Relaxed structures from a DFT study of a neutral As atom on Ge's site in Cl-covered Ge(001)-2×1

They can include metastable forms and reference structures, such as a clean host or a free molecule. Learned potentials proposed many of the starting structures, and made any amorphous part.

A slab (AsCl8Ge111H16), relaxed in r2SCAN+rVV10 with the first 32 atoms held:
136
Lattice="11.3144 0 0 0 11.3144 0 0 0 35" pbc="T T F"
H 3.415 0.586 6
H 9.072 0.586 6
H 5.071 2.242 6
H 10.728 2.242 6
H 0.586 3.415 6
H 6.244 3.415 6
H 2.242 5.071 6
H 7.899 5.071 6
H 3.415 6.244 6
H 9.072 6.244 6
H 5.071 7.899 6
H 10.728 7.899 6
H 0.586 9.072 6
H 6.244 9.072 6
H 2.242 10.728 6
H 7.899 10.728 6
Ge 4.243 1.414 7
Ge 9.9 1.414 7
Ge 1.414 4.243 7
Ge 7.072 4.243 7
Ge 4.243 7.072 7
Ge 9.9 7.072 7
Ge 1.414 9.9 7
Ge 7.072 9.9 7
Ge 0 0 8.414
Ge 5.657 0 8.414
Ge 2.829 2.829 8.414
Ge 8.486 2.829 8.414
Ge 0 5.657 8.414
Ge 5.657 5.657 8.414
Ge 2.829 8.486 8.414
Ge 8.486 8.486 8.414
Ge 1.415 1.414 9.82
Ge 7.072 1.414 9.823
Ge 4.243 4.243 9.823
Ge 9.9 4.243 9.82
Ge 1.414 7.071 9.823
Ge 7.072 7.071 9.82
Ge 4.243 9.9 9.82
Ge 9.9 9.9 9.823
Ge 2.829 0 11.23
Ge 8.487 0.001 11.235
Ge 0.001 2.829 11.23
Ge 5.658 2.829 11.234
Ge 2.829 5.658 11.236
Ge 8.486 5.657 11.231
Ge 0.001 8.486 11.235
Ge 5.658 8.486 11.23
Ge 4.242 1.413 12.645
Ge 9.904 1.417 12.645
Ge 1.413 4.241 12.646
Ge 7.073 4.244 12.645
Ge 4.246 7.075 12.645
Ge 9.899 7.07 12.645
Ge 1.417 9.903 12.646
Ge 7.07 9.898 12.645
Ge 0.008 0.008 14.058
Ge 2.825 2.824 14.058
Ge 8.493 2.835 14.057
Ge 5.664 5.665 14.057
Ge 11.31 5.653 14.058
Ge 2.836 8.493 14.058
Ge 8.482 8.481 14.058
Ge 5.653 11.31 14.058
Ge 1.417 1.416 15.489
Ge 7.075 1.413 15.456
Ge 4.242 4.247 15.456
Ge 9.9 4.244 15.487
Ge 1.415 7.074 15.456
Ge 7.074 7.072 15.487
Ge 4.245 9.902 15.489
Ge 9.903 9.901 15.456
Ge 2.832 0.003 16.91
Ge 0.003 2.832 16.907
Ge 5.661 2.832 16.859
Ge 2.827 5.66 16.867
Ge 8.49 5.661 16.908
Ge 0.004 8.49 16.865
Ge 5.662 8.488 16.908
Ge 8.488 11.312 16.867
Ge 4.266 1.438 18.299
Ge 9.89 1.397 18.301
Ge 7.058 4.23 18.297
Ge 1.427 4.264 18.307
Ge 4.226 7.061 18.301
Ge 9.922 7.093 18.304
Ge 1.402 9.887 18.305
Ge 7.093 9.913 18.307
Ge 5.687 0.03 19.711
Ge 8.463 2.804 19.708
Ge 2.859 2.858 19.711
Ge 5.633 5.635 19.708
Ge 0.029 5.695 19.725
Ge 2.808 8.466 19.722
Ge 8.524 8.514 19.724
Ge 11.295 11.294 19.722
Ge 1.427 1.42 21.054
Ge 9.909 4.231 21.052
Ge 7.059 7.081 21.052
Ge 4.249 9.912 21.055
Ge 7.092 1.407 21.204
Ge 4.236 4.263 21.204
Ge 1.421 7.081 21.221
Ge 9.91 9.907 21.221
Ge 2.839 0.011 22.445
Ge 0.021 2.84 22.441
Ge 8.52 5.691 22.423
Ge 5.668 8.507 22.441
Ge 5.635 2.806 22.615
Ge 8.492 0.001 22.667
Ge 2.83 5.663 22.667
Ge 0.017 8.503 22.668
Ge 4.191 1.362 24.009
Ge 9.979 1.472 23.969
Ge 1.373 4.189 23.998
As 7.148 4.319 23.978
Ge 9.859 7.031 24.004
Ge 4.301 7.15 23.97
Ge 7.018 9.859 23.999
Ge 1.486 9.971 24.003
Ge 9.081 3.365 25.234
Ge 6.194 6.253 25.236
Ge 0.535 0.539 25.251
Ge 2.319 2.322 25.267
Ge 10.839 5.178 25.266
Ge 8.007 8.01 25.267
Ge 3.368 9.02 25.25
Ge 5.151 10.805 25.266
Cl 8.406 2.86 27.21
Cl 5.689 5.577 27.212
Cl 5.684 0.014 27.286
Cl 11.303 0.031 27.272
Cl 2.843 2.855 27.286
Cl 0.02 5.703 27.293
Cl 2.859 8.475 27.271
Cl 8.534 8.507 27.293

A slab (AsCl8Ge111H16, net moment 0.9 μB), relaxed in r2SCAN+rVV10 with the first 32 atoms held:
136
Lattice="11.3144 0 0 0 11.3144 0 0 0 35" pbc="T T F"
H 3.415 0.586 6
H 9.072 0.586 6
H 5.071 2.242 6
H 10.728 2.242 6
H 0.586 3.415 6
H 6.244 3.415 6
H 2.242 5.071 6
H 7.899 5.071 6
H 3.415 6.244 6
H 9.072 6.244 6
H 5.071 7.899 6
H 10.728 7.899 6
H 0.586 9.072 6
H 6.244 9.072 6
H 2.242 10.728 6
H 7.899 10.728 6
Ge 4.243 1.414 7
Ge 9.9 1.414 7
Ge 1.414 4.243 7
Ge 7.072 4.243 7
Ge 4.243 7.072 7
Ge 9.9 7.072 7
Ge 1.414 9.9 7
Ge 7.072 9.9 7
Ge 0 0 8.414
Ge 5.657 0 8.414
Ge 2.829 2.829 8.414
Ge 8.486 2.829 8.414
Ge 0 5.657 8.414
Ge 5.657 5.657 8.414
Ge 2.829 8.486 8.414
Ge 8.486 8.486 8.414
Ge 1.414 1.414 9.819
Ge 7.072 1.414 9.823
Ge 4.243 4.243 9.823
Ge 9.9 4.243 9.819
Ge 1.415 7.071 9.824
Ge 7.072 7.071 9.819
Ge 4.243 9.9 9.819
Ge 9.9 9.9 9.824
Ge 2.828 -0.001 11.228
Ge 8.486 0 11.237
Ge 0 2.829 11.228
Ge 5.657 2.829 11.235
Ge 2.829 5.657 11.237
Ge 8.486 5.658 11.228
Ge 0 8.486 11.237
Ge 5.657 8.486 11.228
Ge 4.24 1.411 12.643
Ge 9.904 1.418 12.645
Ge 1.411 4.239 12.645
Ge 7.075 4.246 12.643
Ge 4.247 7.075 12.645
Ge 9.897 7.068 12.646
Ge 1.418 9.903 12.645
Ge 7.068 9.896 12.645
Ge 0.006 0.006 14.059
Ge 2.822 2.821 14.057
Ge 8.492 2.836 14.057
Ge 5.665 5.664 14.057
Ge 11.308 5.651 14.059
Ge 2.835 8.492 14.059
Ge 8.48 8.48 14.059
Ge 5.65 11.308 14.056
Ge 7.073 1.413 15.449
Ge 4.242 4.244 15.45
Ge 1.414 1.414 15.491
Ge 9.901 4.243 15.492
Ge 1.415 7.071 15.454
Ge 7.072 7.072 15.492
Ge 4.243 9.9 15.492
Ge 9.9 9.9 15.454
Ge 8.485 0.001 16.86
Ge 0 2.829 16.915
Ge 5.658 2.828 16.853
Ge 2.83 5.656 16.86
Ge 8.49 5.661 16.913
Ge 0 8.486 16.861
Ge 5.658 8.486 16.915
Ge 2.825 11.31 16.913
Ge 4.262 1.433 18.291
Ge 9.881 1.391 18.302
Ge 7.053 4.223 18.291
Ge 1.434 4.266 18.302
Ge 4.22 7.052 18.302
Ge 9.923 7.094 18.307
Ge 1.392 9.878 18.307
Ge 7.095 9.919 18.302
Ge 5.673 0.022 19.708
Ge 2.851 2.843 19.708
Ge 8.464 2.814 19.708
Ge 5.643 5.635 19.708
Ge 0.034 5.689 19.722
Ge 2.797 8.452 19.722
Ge 8.518 8.52 19.722
Ge 11.281 11.282 19.722
Ge 1.408 1.413 21.047
Ge 9.907 4.244 21.047
Ge 7.073 7.078 21.047
Ge 4.242 9.893 21.047
Ge 7.097 1.389 21.188
Ge 4.218 4.268 21.187
Ge 1.417 7.069 21.23
Ge 9.898 9.903 21.23
Ge 0 2.828 22.434
Ge 8.495 5.666 22.422
Ge 5.657 8.486 22.434
Ge 2.819 11.305 22.421
Ge 8.486 0 22.692
As 5.658 2.829 22.678
Ge 2.829 5.657 22.692
Ge 0 8.486 22.686
Ge 4.143 1.313 24.01
Ge 9.973 1.479 23.99
Ge 1.344 4.177 23.988
Ge 7.173 4.343 24.012
Ge 9.834 7.005 23.989
Ge 4.309 7.142 23.989
Ge 7.007 9.828 23.989
Ge 1.482 9.967 23.989
Ge 0.526 0.521 25.252
Ge 2.289 2.315 25.26
Ge 9.028 3.343 25.261
Ge 10.792 5.137 25.251
Ge 6.173 6.198 25.261
Ge 7.966 7.962 25.251
Ge 3.35 9.01 25.251
Ge 5.144 10.774 25.259
Cl 5.677 0.008 27.269
Cl 2.836 2.847 27.269
Cl 8.483 2.811 27.272
Cl 0.011 5.675 27.264
Cl 5.641 5.652 27.271
Cl 2.812 8.478 27.265
Cl 8.505 8.495 27.264
Cl 11.309 11.299 27.266

A slab (AsCl8Ge111H16), relaxed in r2SCAN+rVV10 with the first 32 atoms held:
136
Lattice="11.3144 0 0 0 11.3144 0 0 0 35" pbc="T T F"
H 3.415 0.586 6
H 9.072 0.586 6
H 5.071 2.242 6
H 10.728 2.242 6
H 0.586 3.415 6
H 6.244 3.415 6
H 2.242 5.071 6
H 7.899 5.071 6
H 3.415 6.244 6
H 9.072 6.244 6
H 5.071 7.899 6
H 10.728 7.899 6
H 0.586 9.072 6
H 6.244 9.072 6
H 2.242 10.728 6
H 7.899 10.728 6
Ge 4.243 1.414 7
Ge 9.9 1.414 7
Ge 1.414 4.243 7
Ge 7.072 4.243 7
Ge 4.243 7.072 7
Ge 9.9 7.072 7
Ge 1.414 9.9 7
Ge 7.072 9.9 7
Ge 0 0 8.414
Ge 5.657 0 8.414
Ge 2.829 2.829 8.414
Ge 8.486 2.829 8.414
Ge 0 5.657 8.414
Ge 5.657 5.657 8.414
Ge 2.829 8.486 8.414
Ge 8.486 8.486 8.414
Ge 1.415 1.414 9.821
Ge 7.072 1.414 9.823
Ge 4.243 4.243 9.823
Ge 9.9 4.243 9.821
Ge 1.415 7.071 9.823
Ge 7.072 7.071 9.821
Ge 4.243 9.9 9.821
Ge 9.9 9.9 9.823
Ge 2.829 0 11.232
Ge 8.486 0 11.235
Ge 0 2.829 11.23
Ge 5.657 2.828 11.234
Ge 2.829 5.657 11.235
Ge 8.486 5.657 11.232
Ge 0 8.486 11.234
Ge 5.657 8.485 11.23
Ge 4.242 1.412 12.647
Ge 9.903 1.415 12.645
Ge 1.413 4.24 12.646
Ge 7.072 4.243 12.646
Ge 4.244 7.074 12.646
Ge 9.899 7.07 12.646
Ge 1.416 9.901 12.647
Ge 7.069 9.898 12.645
Ge 0.005 0.005 14.059
Ge 2.823 2.823 14.059
Ge 8.49 2.832 14.057
Ge 5.661 5.661 14.057
Ge 11.31 5.652 14.058
Ge 2.834 8.49 14.059
Ge 8.481 8.482 14.058
Ge 5.652 11.308 14.059
Ge 1.415 1.413 15.489
Ge 7.072 1.411 15.46
Ge 4.241 4.243 15.46
Ge 9.9 4.242 15.484
Ge 1.416 7.07 15.461
Ge 7.071 7.071 15.484
Ge 4.242 9.9 15.489
Ge 9.899 9.902 15.461
Ge 2.828 -0.001 16.91
Ge 8.485 -0.001 16.874
Ge 5.654 2.825 16.863
Ge 11.312 2.829 16.906
Ge 2.828 5.656 16.874
Ge 8.485 5.656 16.902
Ge 0.002 8.488 16.863
Ge 5.658 8.483 16.906
Ge 4.258 1.43 18.305
Ge 9.889 1.401 18.31
Ge 7.054 4.225 18.295
Ge 1.426 4.253 18.31
Ge 4.23 7.06 18.31
Ge 9.916 7.087 18.295
Ge 1.398 9.883 18.306
Ge 7.082 9.912 18.309
Ge 5.679 0.023 19.719
Ge 8.439 2.792 19.714
Ge 2.852 2.851 19.719
Ge 5.621 5.61 19.713
Ge 0.034 5.701 19.713
Ge 2.803 8.461 19.719
Ge 8.53 8.519 19.713
Ge 11.29 11.289 19.719
Ge 9.936 4.204 21.026
Ge 7.033 7.107 21.026
Ge 1.418 1.408 21.056
Ge 4.237 9.903 21.056
Ge 7.069 1.402 21.219
Ge 4.231 4.24 21.219
Ge 1.423 7.071 21.219
Ge 9.9 9.909 21.219
As 8.484 5.655 22.413
Ge 2.827 11.312 22.449
Ge 0.008 2.816 22.454
Ge 5.645 8.494 22.454
Ge 5.649 2.821 22.648
Ge 0.004 8.49 22.648
Ge 2.826 5.655 22.668
Ge 8.484 11.312 22.668
Ge 4.184 1.356 24.004
Ge 9.964 1.457 23.992
Ge 1.367 4.175 23.991
Ge 7.122 4.293 24.002
Ge 9.846 7.017 24.002
Ge 4.286 7.134 23.992
Ge 7.004 9.852 23.992
Ge 1.469 9.955 24.003
Ge 9.023 3.338 25.238
Ge 10.8 5.115 25.235
Ge 6.167 6.194 25.238
Ge 7.944 7.971 25.236
Ge 0.522 0.517 25.261
Ge 2.307 2.302 25.26
Ge 3.346 9.007 25.261
Ge 5.131 10.793 25.259
Cl 8.425 2.844 27.245
Cl 5.674 5.595 27.245
Cl 11.293 5.713 27.242
Cl 8.543 8.464 27.243
Cl 11.292 0.002 27.28
Cl 2.821 2.846 27.279
Cl 2.831 8.463 27.279
Cl 5.675 11.307 27.278

A slab (AsCl8Ge111H16), relaxed in r2SCAN+rVV10 with the first 32 atoms held:
136
Lattice="11.3144 0 0 0 11.3144 0 0 0 35" pbc="T T F"
H 3.415 0.586 6
H 9.072 0.586 6
H 5.071 2.242 6
H 10.728 2.242 6
H 0.586 3.415 6
H 6.244 3.415 6
H 2.242 5.071 6
H 7.899 5.071 6
H 3.415 6.244 6
H 9.072 6.244 6
H 5.071 7.899 6
H 10.728 7.899 6
H 0.586 9.072 6
H 6.244 9.072 6
H 2.242 10.728 6
H 7.899 10.728 6
Ge 4.243 1.414 7
Ge 9.9 1.414 7
Ge 1.414 4.243 7
Ge 7.072 4.243 7
Ge 4.243 7.072 7
Ge 9.9 7.072 7
Ge 1.414 9.9 7
Ge 7.072 9.9 7
Ge 0 0 8.414
Ge 5.657 0 8.414
Ge 2.829 2.829 8.414
Ge 8.486 2.829 8.414
Ge 0 5.657 8.414
Ge 5.657 5.657 8.414
Ge 2.829 8.486 8.414
Ge 8.486 8.486 8.414
Ge 1.415 1.414 9.819
Ge 7.072 1.414 9.824
Ge 4.243 4.243 9.823
Ge 9.9 4.243 9.82
Ge 1.414 7.071 9.824
Ge 7.071 7.071 9.819
Ge 4.243 9.9 9.82
Ge 9.9 9.9 9.823
Ge 2.828 0 11.229
Ge 8.487 -0.001 11.236
Ge 0.001 2.828 11.229
Ge 5.657 2.829 11.236
Ge 2.829 5.657 11.236
Ge 8.486 5.658 11.229
Ge -0.001 8.486 11.236
Ge 5.658 8.485 11.229
Ge 4.24 1.411 12.645
Ge 9.905 1.416 12.645
Ge 1.411 4.24 12.645
Ge 7.074 4.246 12.645
Ge 4.246 7.074 12.645
Ge 9.896 7.069 12.645
Ge 1.416 9.904 12.645
Ge 7.07 9.895 12.645
Ge 0.007 0.007 14.062
Ge 2.821 2.821 14.059
Ge 8.495 2.835 14.055
Ge 11.305 5.65 14.055
Ge 5.665 5.665 14.059
Ge 2.836 8.495 14.055
Ge 8.479 8.479 14.062
Ge 5.65 11.304 14.055
Ge 7.076 1.409 15.448
Ge 1.41 7.076 15.448
Ge 1.415 1.415 15.496
Ge 4.243 4.243 15.452
Ge 9.9 4.243 15.492
Ge 7.071 7.071 15.497
Ge 4.243 9.9 15.492
Ge 9.9 9.9 15.457
Ge 2.828 0 16.916
Ge 8.487 -0.001 16.865
Ge 0 2.828 16.916
Ge 5.66 2.825 16.851
Ge 2.826 5.66 16.852
Ge 8.486 5.658 16.916
Ge -0.001 8.486 16.865
Ge 5.658 8.486 16.916
Ge 4.282 1.425 18.299
Ge 9.884 1.393 18.308
Ge 7.06 4.204 18.299
Ge 1.426 4.281 18.299
Ge 4.204 7.06 18.299
Ge 9.916 7.093 18.308
Ge 1.393 9.884 18.308
Ge 7.093 9.916 18.308
Ge 5.69 0.021 19.727
Ge 2.836 2.835 19.683
Ge 8.465 2.796 19.726
Ge 0.021 5.689 19.727
Ge 5.65 5.65 19.682
Ge 2.796 8.465 19.727
Ge 8.512 8.512 19.725
Ge 11.288 11.288 19.725
Ge 1.414 1.414 21.07
Ge 9.9 4.243 21.056
Ge 7.071 7.071 21.07
Ge 4.243 9.9 21.056
Ge 7.08 1.405 21.221
As 4.243 4.243 21.226
Ge 1.406 7.08 21.221
Ge 9.9 9.9 21.237
Ge 11.309 2.831 22.445
Ge 8.491 5.654 22.445
Ge 5.654 8.491 22.445
Ge 2.832 11.309 22.445
Ge 5.686 2.799 22.703
Ge 2.799 5.686 22.702
Ge 11.313 8.487 22.687
Ge 8.487 11.313 22.687
Ge 4.173 1.342 24.002
Ge 9.961 1.479 23.998
Ge 1.343 4.173 24.002
Ge 7.143 4.312 24.003
Ge 9.84 7.006 23.997
Ge 4.313 7.142 24.003
Ge 7.007 9.839 23.997
Ge 1.479 9.96 23.997
Ge 0.522 0.522 25.246
Ge 7.964 7.964 25.245
Ge 2.305 2.304 25.253
Ge 9.01 3.344 25.272
Ge 10.791 5.141 25.271
Ge 6.182 6.181 25.253
Ge 3.345 9.009 25.271
Ge 5.141 10.79 25.271
Cl 5.682 0.02 27.282
Cl 2.836 2.837 27.267
Cl 8.468 2.805 27.284
Cl 0.021 5.681 27.282
Cl 5.651 5.65 27.268
Cl 2.804 8.466 27.282
Cl 8.49 8.49 27.264
Cl 11.312 11.312 27.265

A slab (AsCl8Ge111H16), relaxed in r2SCAN+rVV10 with the first 32 atoms held:
136
Lattice="11.3144 0 0 0 11.3144 0 0 0 35" pbc="T T F"
H 3.415 0.586 6
H 9.072 0.586 6
H 5.071 2.242 6
H 10.728 2.242 6
H 0.586 3.415 6
H 6.244 3.415 6
H 2.242 5.071 6
H 7.899 5.071 6
H 3.415 6.244 6
H 9.072 6.244 6
H 5.071 7.899 6
H 10.728 7.899 6
H 0.586 9.072 6
H 6.244 9.072 6
H 2.242 10.728 6
H 7.899 10.728 6
Ge 4.243 1.414 7
Ge 9.9 1.414 7
Ge 1.414 4.243 7
Ge 7.072 4.243 7
Ge 4.243 7.072 7
Ge 9.9 7.072 7
Ge 1.414 9.9 7
Ge 7.072 9.9 7
Ge 0 0 8.414
Ge 5.657 0 8.414
Ge 2.829 2.829 8.414
Ge 8.486 2.829 8.414
Ge 0 5.657 8.414
Ge 5.657 5.657 8.414
Ge 2.829 8.486 8.414
Ge 8.486 8.486 8.414
Ge 1.414 1.414 9.821
Ge 7.072 1.414 9.823
Ge 4.243 4.243 9.822
Ge 9.9 4.242 9.821
Ge 1.414 7.071 9.823
Ge 7.072 7.071 9.822
Ge 4.243 9.9 9.821
Ge 9.9 9.9 9.822
Ge 2.828 0 11.231
Ge 8.486 -0.001 11.234
Ge 0 2.829 11.232
Ge 5.657 2.829 11.234
Ge 2.829 5.657 11.234
Ge 8.487 5.656 11.232
Ge 0 8.486 11.234
Ge 5.656 8.486 11.231
Ge 4.241 1.414 12.646
Ge 9.902 1.414 12.646
Ge 1.414 4.241 12.646
Ge 7.074 4.243 12.646
Ge 4.243 7.074 12.646
Ge 9.9 7.068 12.646
Ge 1.415 9.901 12.646
Ge 7.069 9.899 12.646
Ge 0.005 0.005 14.06
Ge 2.823 2.823 14.06
Ge 8.491 2.829 14.059
Ge 5.662 5.662 14.056
Ge 11.313 5.652 14.059
Ge 2.83 8.491 14.059
Ge 8.481 8.481 14.056
Ge 5.652 11.312 14.058
Ge 1.414 1.414 15.49
Ge 7.071 1.414 15.466
Ge 4.244 4.244 15.458
Ge 9.905 4.237 15.484
Ge 1.414 7.071 15.466
Ge 7.071 7.071 15.484
Ge 4.238 9.904 15.484
Ge 9.898 9.898 15.458
Ge 2.827 0 16.912
Ge 0.001 2.827 16.912
Ge 5.653 2.833 16.87
Ge 2.834 5.653 16.871
Ge 8.487 5.654 16.899
Ge 5.655 8.487 16.899
Ge 11.308 8.489 16.871
Ge 8.489 11.308 16.87
Ge 4.257 1.435 18.307
Ge 9.885 1.392 18.307
Ge 7.075 4.221 18.305
Ge 1.435 4.256 18.307
Ge 4.222 7.074 18.305
Ge 9.92 7.067 18.305
Ge 1.393 9.885 18.307
Ge 7.067 9.92 18.304
Ge 5.684 0.039 19.723
Ge 8.458 2.787 19.723
Ge 2.857 2.857 19.721
Ge 5.599 5.599 19.693
Ge 0.039 5.683 19.723
Ge 2.787 8.457 19.723
Ge 8.542 8.542 19.693
Ge 11.284 11.284 19.721
Ge 9.912 4.229 21.033
As 7.071 7.07 21.05
Ge 4.229 9.912 21.033
Ge 1.413 1.413 21.063
Ge 7.071 1.413 21.23
Ge 4.237 4.236 21.244
Ge 1.413 7.07 21.23
Ge 9.905 9.904 21.244
Ge 11.311 2.828 22.446
Ge 8.512 5.627 22.444
Ge 5.627 8.512 22.444
Ge 2.829 11.311 22.446
Ge 8.486 0.006 22.678
Ge 5.654 2.819 22.678
Ge 2.82 5.654 22.678
Ge 0.006 8.486 22.678
Ge 4.178 1.35 23.998
Ge 9.962 1.475 23.998
Ge 1.35 4.178 23.997
Ge 7.122 4.302 23.989
Ge 9.838 7.018 23.988
Ge 4.303 7.121 23.989
Ge 7.019 9.837 23.989
Ge 1.476 9.961 23.998
Ge 9.005 3.351 25.247
Ge 10.788 5.135 25.245
Ge 6.18 6.179 25.247
Ge 7.961 7.96 25.246
Ge 3.352 9.004 25.246
Ge 5.135 10.787 25.245
Ge 0.521 0.521 25.254
Ge 2.305 2.304 25.253
Cl 2.835 2.834 27.271
Cl 8.442 2.844 27.262
Cl 5.641 5.64 27.258
Cl 11.296 5.699 27.259
Cl 2.843 8.44 27.261
Cl 8.5 8.498 27.256
Cl 5.699 11.296 27.259
Cl 11.306 11.305 27.272

A slab (AsCl8Ge111H16), relaxed in r2SCAN+rVV10 with the first 32 atoms held:
136
Lattice="11.3144 0 0 0 11.3144 0 0 0 35" pbc="T T F"
H 3.415 0.586 6
H 9.072 0.586 6
H 5.071 2.242 6
H 10.728 2.242 6
H 0.586 3.415 6
H 6.244 3.415 6
H 2.242 5.071 6
H 7.899 5.071 6
H 3.415 6.244 6
H 9.072 6.244 6
H 5.071 7.899 6
H 10.728 7.899 6
H 0.586 9.072 6
H 6.244 9.072 6
H 2.242 10.728 6
H 7.899 10.728 6
Ge 4.243 1.414 7
Ge 9.9 1.414 7
Ge 1.414 4.243 7
Ge 7.072 4.243 7
Ge 4.243 7.072 7
Ge 9.9 7.072 7
Ge 1.414 9.9 7
Ge 7.072 9.9 7
Ge 0 0 8.414
Ge 5.657 0 8.414
Ge 2.829 2.829 8.414
Ge 8.486 2.829 8.414
Ge 0 5.657 8.414
Ge 5.657 5.657 8.414
Ge 2.829 8.486 8.414
Ge 8.486 8.486 8.414
Ge 1.415 1.413 9.821
Ge 7.072 1.414 9.823
Ge 4.243 4.243 9.823
Ge 9.901 4.241 9.821
Ge 1.414 7.071 9.824
Ge 7.07 7.073 9.821
Ge 4.242 9.9 9.821
Ge 9.9 9.899 9.824
Ge 0 2.825 11.232
Ge 5.652 2.823 11.235
Ge 2.823 5.652 11.236
Ge 8.482 5.653 11.227
Ge 5.653 8.486 11.232
Ge 11.31 8.481 11.236
Ge 2.824 11.31 11.232
Ge 8.481 11.308 11.236
Ge 4.236 1.407 12.648
Ge 9.902 1.407 12.644
Ge 7.07 4.241 12.643
Ge 4.236 7.073 12.645
Ge 9.891 7.062 12.645
Ge 1.411 9.897 12.648
Ge 1.411 4.235 12.653
Ge 7.064 9.897 12.652
Ge 2.818 2.808 14.065
Ge 8.484 2.823 14.051
Ge 11.297 5.643 14.057
Ge 5.653 5.656 14.051
Ge 2.823 8.482 14.063
Ge 8.472 8.468 14.057
Ge 5.638 11.303 14.065
Ge 11.311 11.308 14.063
Ge 1.407 1.401 15.496
Ge 7.08 1.4 15.459
Ge 9.9 4.214 15.487
Ge 4.229 4.251 15.459
Ge 1.398 7.061 15.458
Ge 7.043 7.071 15.487
Ge 4.23 9.892 15.496
Ge 9.89 9.884 15.458
Ge 5.616 2.787 16.849
Ge 11.304 2.807 16.922
Ge 2.799 5.64 16.868
Ge 8.488 5.659 16.884
Ge 5.636 8.475 16.922
Ge 11.293 8.464 16.866
Ge 2.81 11.295 16.92
Ge 8.469 11.284 16.868
Ge 4.237 1.408 18.336
Ge 9.869 1.362 18.3
Ge 1.413 4.24 18.316
As 7.034 4.205 18.32
Ge 4.191 7.04 18.3
Ge 9.902 7.072 18.331
Ge 1.373 9.859 18.316
Ge 7.07 9.898 18.316
Ge 2.817 2.826 19.736
Ge 0.004 5.654 19.734
Ge 2.762 8.421 19.733
Ge 8.483 8.489 19.733
Ge 11.25 11.247 19.733
Ge 5.655 11.303 19.736
Ge 8.451 2.727 19.753
Ge 5.556 5.622 19.753
Ge 1.376 1.376 21.061
Ge 9.867 4.221 21.063
Ge 7.05 7.038 21.063
Ge 4.205 9.861 21.061
Ge 1.381 7.039 21.241
Ge 9.868 9.866 21.241
Ge 7.022 1.371 21.25
Ge 4.2 4.193 21.25
Ge 11.268 2.784 22.44
Ge 5.613 8.439 22.44
Ge 2.786 11.272 22.442
Ge 8.442 5.613 22.452
Ge 5.616 2.787 22.699
Ge 2.785 5.618 22.688
Ge 11.272 8.443 22.688
Ge 8.447 11.27 22.688
Ge 4.134 1.305 23.997
Ge 9.922 1.437 23.996
Ge 1.306 4.138 23.995
Ge 7.094 4.264 24.006
Ge 9.795 6.966 24
Ge 4.267 7.091 23.996
Ge 6.967 9.792 23.996
Ge 1.436 9.921 23.993
Ge 2.259 2.261 25.249
Ge 5.09 10.744 25.248
Ge 0.478 0.476 25.251
Ge 8.965 3.304 25.262
Ge 10.747 5.089 25.253
Ge 6.133 6.135 25.262
Ge 7.919 7.917 25.253
Ge 3.305 8.963 25.25
Cl 2.785 2.79 27.267
Cl 8.427 2.764 27.274
Cl 5.593 5.597 27.274
Cl 11.276 5.62 27.27
Cl 2.771 8.422 27.263
Cl 8.45 8.446 27.27
Cl 5.619 11.271 27.266
Cl 11.253 11.257 27.265
